Relaxed structures: Pnma SrNbO3(100) on Pm-3m UO3(110)

1 cell of SrNbO3(100) on 2 of UO3(110), with [001] along [1-10]; the film is strained by +2.8% and +2.6% in the plane and −2.4% along its normal. The learned potential PET-MAD placed the film on the substrate, for up to three pairs of terminations. DFT then relaxed up to 6 Å on each side of the interface, with the rest of the substrate held and the rest of the film rigid, and the same atoms of each slab alone.

The interface (10 Nb, 72 O, 10 Sr and 14 U atoms), relaxed in r2SCAN+rVV10:
106
Lattice="0 5.8415 0 -8.2611 0 0 0 0 48" pbc="T T F"
O -8.253 1.126 6.924
O -4.122 1.126 6.924
O -6.197 5.704 8.308
O -2.067 5.704 8.308
U -4.132 0.079 8.382
U -0.002 0.079 8.382
O -8.253 1.823 9.806
O -4.122 1.823 9.806
O -4.13 4.758 9.876
O 0 4.758 9.876
U -8.251 2.991 11.342
U -4.121 2.991 11.342
O -6.186 3.081 11.338
O -2.055 3.081 11.338
O -4.131 1.46 12.781
O 0 1.46 12.781
O -4.131 4.381 12.781
O 0 4.381 12.781
O -6.196 0 14.242
U -4.131 0 14.242
O -2.065 0 14.242
U 0 0 14.242
O -4.131 1.46 15.702
O 0 1.46 15.702
O -4.131 4.381 15.702
O 0 4.381 15.702
O -6.196 2.921 17.162
U -4.131 2.921 17.162
O -2.065 2.921 17.162
U 0 2.921 17.162
O -4.131 1.46 18.623
O 0 1.46 18.623
O -4.131 4.381 18.623
O 0 4.381 18.623
O -6.196 0 20.083
U -4.131 0 20.083
O -2.065 0 20.083
U 0 0 20.083
O -4.131 1.46 21.543
O 0 1.46 21.543
O -4.131 4.381 21.543
O 0 4.381 21.543
O -6.198 2.882 23.028
U -4.133 2.919 22.994
U -0.003 2.919 22.994
O -2.068 2.97 23.032
O -4.075 1.44 24.491
O -0.062 1.438 24.489
O -8.202 4.332 24.581
O -4.196 4.334 24.578
U -4.137 0.002 25.921
U -0.006 0.001 25.922
O -6.202 0.086 26.313
O -2.071 5.719 26.311
O -4.069 1.481 27.614
O -0.077 1.485 27.611
O -8.199 4.524 27.818
O -4.205 4.521 27.813
Sr -2.068 0.029 28.833
Sr -6.197 0.093 28.849
Nb -8.257 2.929 28.852
Nb -4.123 2.93 28.851
O -2.076 3.017 29.039
O -6.207 2.785 29.054
O -4.043 1.329 30.264
O -0.104 1.325 30.26
O -8.207 4.171 30.524
O -4.201 4.175 30.518
Sr -2.071 2.89 31.619
O -6.203 0.1 31.713
Sr -6.2 2.878 31.663
Nb -4.14 5.812 31.72
Nb -0.007 5.812 31.72
O -2.072 5.675 31.77
O -4.047 1.537 32.998
O -0.098 1.542 32.994
O -4.257 4.494 33.244
O -8.147 4.502 33.251
O -6.204 2.731 34.484
Nb -4.137 2.898 34.489
Nb -0.007 2.897 34.489
O -2.072 3.07 34.493
Sr -6.202 5.828 34.516
Sr -2.068 5.8 34.46
O -4.013 1.302 35.734
O -0.125 1.294 35.728
O -8.154 4.216 36.022
O -4.255 4.219 36.017
Sr -6.205 2.804 37.048
Sr -2.076 2.897 37.029
Nb -4.132 0.013 37.325
Nb -0.012 0.013 37.326
O -6.203 0.107 37.325
O -2.072 5.76 37.343
O -4.083 1.881 38.301
O -0.066 1.882 38.298
O -8.241 5.198 39.38
O -4.172 5.198 39.38
O -6.206 3.23 39.551
O -2.075 3.305 39.594
Nb -4.13 3.224 39.705
Nb -0.014 3.225 39.703
Sr -2.078 0.615 40.04
Sr -6.207 0.64 40.094
O -4.133 1.999 41.062
O -0.007 1.999 41.06

The strained slab of Pnma SrNbO3(100) alone (10 Nb, 30 O and 10 Sr atoms), relaxed in r2SCAN+rVV10:
50
Lattice="0 5.8415 0 -8.2611 0 0 0 0 26.88" pbc="T T F"
O -4.166 3.908 6.85
O -0.007 3.908 6.853
Sr -6.217 5.328 7.935
Sr -2.086 5.256 7.875
Nb -4.163 2.654 8.167
Nb -0.011 2.654 8.17
O -6.217 2.477 8.251
O -2.086 2.602 8.285
O -4.105 0.674 8.659
O -0.067 0.674 8.659
O -8.222 3.886 9.656
O -4.211 3.886 9.652
O -6.216 0.013 10.595
Nb -4.159 5.749 10.646
O -2.086 5.654 10.649
Nb -0.012 5.751 10.647
Sr -6.216 2.862 10.881
Sr -2.087 2.953 10.854
O -4.079 1.543 11.841
O -0.094 1.546 11.839
O -8.161 4.509 12.208
O -4.271 4.502 12.201
O -6.218 2.739 13.44
Nb -4.151 2.906 13.446
Nb -0.021 2.904 13.446
O -2.086 3.077 13.449
Sr -2.082 5.808 13.416
Sr -6.216 5.835 13.473
O -4.027 1.31 14.691
O -0.139 1.301 14.685
O -8.168 4.223 14.978
O -4.269 4.226 14.974
Sr -6.219 2.812 16.005
Sr -2.09 2.905 15.985
Nb -4.146 0.021 16.282
Nb -0.026 0.02 16.282
O -6.217 0.114 16.282
O -2.086 5.767 16.299
O -4.097 1.888 17.257
O -0.08 1.89 17.254
O -8.255 5.206 18.336
O -4.186 5.205 18.336
O -6.22 3.237 18.508
O -2.089 3.313 18.551
Nb -4.144 3.231 18.661
Nb -0.028 3.232 18.66
Sr -2.092 0.622 18.997
Sr -6.221 0.647 19.051
O -4.147 2.006 20.018
O -0.021 2.006 20.016

The interface (10 Nb, 72 O, 10 Sr and 14 U atoms), relaxed in r2SCAN+rVV10:
106
Lattice="0 5.8415 0 -8.2611 0 0 0 0 50.4" pbc="T T F"
O -8.253 1.126 7.667
O -4.122 1.126 7.667
O -6.197 5.704 9.05
O -2.067 5.704 9.05
U -4.132 0.079 9.125
U -0.002 0.079 9.125
O -8.253 1.823 10.549
O -4.122 1.823 10.549
O -4.13 4.758 10.618
O 0 4.758 10.618
U -8.251 2.991 12.085
U -4.121 2.991 12.085
O -6.186 3.081 12.081
O -2.055 3.081 12.081
O -4.131 1.46 13.523
O 0 1.46 13.523
O -4.131 4.381 13.523
O 0 4.381 13.523
O -6.196 0 14.984
U -4.131 0 14.984
O -2.065 0 14.984
U 0 0 14.984
O -4.131 1.46 16.444
O 0 1.46 16.444
O -4.131 4.381 16.444
O 0 4.381 16.444
O -6.196 2.921 17.904
U -4.131 2.921 17.904
O -2.065 2.921 17.904
U 0 2.921 17.904
O -4.131 1.46 19.365
O 0 1.46 19.365
O -4.131 4.381 19.365
O 0 4.381 19.365
O -6.196 0 20.825
U -4.131 0 20.825
O -2.065 0 20.825
U 0 0 20.825
O -4.131 1.46 22.286
O 0 1.46 22.286
O -4.131 4.381 22.286
O 0 4.381 22.286
U -4.133 2.911 23.731
U -0.005 2.9 23.739
O -6.204 2.918 23.788
O -2.064 2.913 23.766
O -4.125 1.311 25.135
O -0.019 1.284 25.151
O -4.111 4.227 25.417
O -0.029 4.191 25.442
U -4.12 0.002 26.631
U -0.04 5.816 26.647
O -2.088 5.658 27.041
O -6.205 5.592 27.087
O -4.28 1.694 28.129
O -8.072 1.638 28.161
Nb -8.104 3.13 29.267
Nb -3.897 3.126 29.282
O -2.042 3.235 29.383
O -6.238 3.385 29.417
Sr -6.127 0.315 29.464
O -4.129 4.832 30.564
O -8.219 4.895 30.567
O -4.239 2.024 30.891
O -8.205 2.08 30.959
Nb -4.077 0.314 32.027
Nb -0.025 0.322 32.015
Sr -2.007 3.25 31.995
O -6.178 0.256 32.092
O -2.051 0.459 32.14
Sr -6.145 3.324 32.056
O -4.01 4.586 33.303
O -0.084 4.582 33.3
O -8.161 1.617 33.624
O -4.185 1.627 33.592
Sr -6.173 0.313 34.843
Sr -2.047 0.34 34.785
O -2.044 3.086 34.824
Nb -8.239 3.252 34.814
Nb -4.108 3.252 34.814
O -6.174 3.424 34.802
O -3.996 4.851 36.059
O -0.097 4.852 36.056
O -8.117 1.937 36.348
O -4.227 1.929 36.341
O -6.177 0.183 37.484
Nb -8.209 0.335 37.591
Nb -4.138 0.335 37.59
Sr -6.176 3.244 37.63
Sr -2.045 3.34 37.55
O -2.045 0.459 37.671
O -8.221 4.491 38.746
O -4.129 4.498 38.75
O -7.99 1.596 39.147
O -4.365 1.603 39.143
O -2.046 3.131 40.062
Sr -2.049 0.535 40.411
Nb -8.221 3.29 40.415
Nb -4.142 3.289 40.414
O -6.178 3.422 40.416
Sr -6.175 0.381 40.631
O -3.779 4.799 41.499
O -0.317 4.802 41.498
O -3.809 2.041 41.795
O -0.286 2.042 41.796
Sr -2.049 3.469 42.722

The strained slab of Pnma SrNbO3(100) alone (10 Nb, 30 O and 10 Sr atoms), relaxed in r2SCAN+rVV10:
50
Lattice="0 5.8415 0 -8.2611 0 0 0 0 26.88" pbc="T T F"
Sr -6.174 1.201 6.811
O -6.176 3.802 7.041
O -2.043 3.814 7.196
Nb -4.043 3.943 7.239
Nb -0.043 3.942 7.24
O -8.212 5.832 7.203
O -4.134 5.832 7.203
O -8.124 2.296 8.316
O -4.224 2.296 8.315
Nb -4.074 0.287 9.227
Nb -0.012 0.285 9.227
O -6.174 0.29 9.273
O -2.044 0.393 9.379
Sr -2.043 3.038 9.586
Sr -6.175 3.295 9.628
O -4.035 4.595 10.656
O -0.05 4.594 10.655
O -8.181 1.575 10.956
O -4.167 1.575 10.953
Sr -2.047 0.323 12.13
O -6.174 3.408 12.147
Sr -6.173 0.296 12.188
O -2.045 3.069 12.169
Nb -8.239 3.236 12.159
Nb -4.108 3.236 12.159
O -3.996 4.834 13.403
O -0.098 4.835 13.401
O -8.118 1.92 13.693
O -4.227 1.912 13.686
O -6.177 0.167 14.829
Nb -8.209 0.318 14.935
Nb -4.139 0.318 14.935
Sr -2.046 3.324 14.895
O -2.045 0.443 15.015
Sr -6.176 3.227 14.974
O -8.222 4.474 16.09
O -4.129 4.481 16.095
O -7.99 1.58 16.492
O -4.365 1.587 16.487
O -2.046 3.114 17.407
Sr -2.049 0.518 17.755
Nb -8.222 3.273 17.759
Nb -4.142 3.272 17.759
O -6.178 3.405 17.761
Sr -6.175 0.365 17.976
O -3.779 4.783 18.843
O -0.318 4.785 18.842
O -3.809 2.024 19.14
O -0.287 2.026 19.141
Sr -2.049 3.453 20.067

The interface (10 Nb, 72 O, 10 Sr and 14 U atoms), relaxed in r2SCAN+rVV10:
106
Lattice="0 5.8415 0 -8.2611 0 0 0 0 48" pbc="T T F"
O -8.253 1.126 6.953
O -4.122 1.126 6.953
O -6.197 5.704 8.336
O -2.067 5.704 8.336
U -4.132 0.079 8.411
U -0.002 0.079 8.411
O -8.253 1.823 9.835
O -4.122 1.823 9.835
O -4.13 4.758 9.904
O 0 4.758 9.904
U -8.251 2.991 11.371
U -4.121 2.991 11.371
O -6.186 3.081 11.367
O -2.055 3.081 11.367
O -4.131 1.46 12.81
O 0 1.46 12.81
O -4.131 4.381 12.81
O 0 4.381 12.81
O -6.196 0 14.27
U -4.131 0 14.27
O -2.065 0 14.27
U 0 0 14.27
O -4.131 1.46 15.73
O 0 1.46 15.73
O -4.131 4.381 15.73
O 0 4.381 15.73
O -6.196 2.921 17.191
U -4.131 2.921 17.191
O -2.065 2.921 17.191
U 0 2.921 17.191
O -4.131 1.46 18.651
O 0 1.46 18.651
O -4.131 4.381 18.651
O 0 4.381 18.651
O -6.196 0 20.112
U -4.131 0 20.112
O -2.065 0 20.112
U 0 0 20.112
O -4.131 1.46 21.572
O 0 1.46 21.572
O -4.131 4.381 21.572
O 0 4.381 21.572
U -8.245 2.934 23.017
U -4.149 2.933 23.016
O -6.197 2.825 23.128
O -2.068 3.229 23.22
O -3.837 1.458 24.419
O -0.297 1.459 24.416
O -8.131 4.304 24.971
O -4.268 4.303 24.97
Sr -2.071 2.994 25.715
U -4.131 0.083 26.098
U -0.006 0.085 26.1
O -2.069 5.333 26.386
O -6.199 0.442 26.551
O -3.598 1.634 27.05
O -0.546 1.642 27.042
O -8.224 5.269 28.47
O -4.198 5.261 28.472
Sr -2.028 0.972 29.008
Sr -6.149 1.005 29.055
O -8.171 2.5 29.347
O -4.114 2.504 29.367
Nb -8.143 4.15 29.996
Nb -4.034 4.157 30.002
O -2.088 4.454 30.225
O -6.214 4.419 30.276
O -8.229 0.305 31.385
O -4.204 0.304 31.382
O -4.114 3.322 31.901
O -0.065 3.317 31.885
Nb -8.239 1.549 32.759
Nb -4.114 1.546 32.761
Sr -6.189 4.471 32.827
Sr -2.055 4.507 32.849
O -2.092 1.49 32.943
O -6.223 1.729 32.978
O -8.164 0.016 34.147
O -4.265 0.015 34.144
O -4.024 2.93 34.436
O -0.134 2.938 34.429
Sr -6.206 1.631 35.645
Sr -2.079 1.604 35.701
O -6.21 4.362 35.678
Nb -4.145 4.535 35.675
Nb -0.014 4.534 35.674
O -2.082 4.7 35.669
O -8.206 0.33 36.882
O -4.217 0.342 36.865
O -4.069 3.18 37.178
O -0.087 3.175 37.179
Sr -6.216 4.469 38.196
Sr -2.087 4.712 38.233
O -2.08 1.502 38.438
O -6.214 1.637 38.551
Nb -4.111 1.627 38.604
Nb -0.041 1.636 38.612
O -8.143 5.46 39.516
O -4.25 5.455 39.479
Nb -4.142 3.786 40.572
Nb -0.161 3.809 40.575
O -8.216 1.933 40.664
O -4.129 1.9 40.658
O -2.09 4.007 40.676
O -6.147 3.978 40.812
Sr -6.199 0.707 41.022

The strained slab of Pnma SrNbO3(100) alone (10 Nb, 30 O and 10 Sr atoms), relaxed in r2SCAN+rVV10:
50
Lattice="0 5.8415 0 -8.2611 0 0 0 0 26.88" pbc="T T F"
Sr -2.083 4.28 6.815
O -3.81 5.729 7.738
O -0.348 5.731 7.735
O -3.816 2.973 8.053
O -0.348 2.971 8.051
Sr -6.234 1.632 8.959
Sr -2.086 1.408 9.137
O -6.214 4.357 9.106
Nb -4.178 4.507 9.112
Nb -0.001 4.508 9.115
O -2.08 4.629 9.492
O -8.039 0.328 10.4
O -4.389 0.334 10.398
O -8.251 3.27 10.796
O -4.172 3.28 10.802
O -2.082 1.473 11.862
Nb -8.249 1.613 11.941
Nb -4.177 1.613 11.939
Sr -6.215 4.544 11.901
O -6.213 1.758 12.042
Sr -2.084 4.461 11.981
O -8.165 0.013 13.197
O -4.267 0.012 13.194
O -4.026 2.927 13.487
O -0.135 2.935 13.479
Sr -6.208 1.628 14.695
O -6.211 4.359 14.728
Nb -4.146 4.532 14.725
Nb -0.016 4.531 14.724
O -2.083 4.697 14.719
Sr -2.08 1.601 14.751
O -8.207 0.327 15.932
O -4.218 0.339 15.915
O -4.07 3.177 16.229
O -0.089 3.172 16.229
Sr -6.218 4.466 17.246
Sr -2.089 4.709 17.283
O -2.081 1.499 17.488
O -6.215 1.634 17.601
Nb -4.112 1.624 17.654
Nb -0.042 1.633 17.662
O -4.251 5.452 18.529
O -8.145 5.457 18.566
Nb -4.143 3.783 19.623
Nb -0.163 3.806 19.625
O -8.218 1.93 19.714
O -4.131 1.897 19.708
O -2.091 4.004 19.727
O -6.149 3.975 19.863
Sr -6.2 0.704 20.072
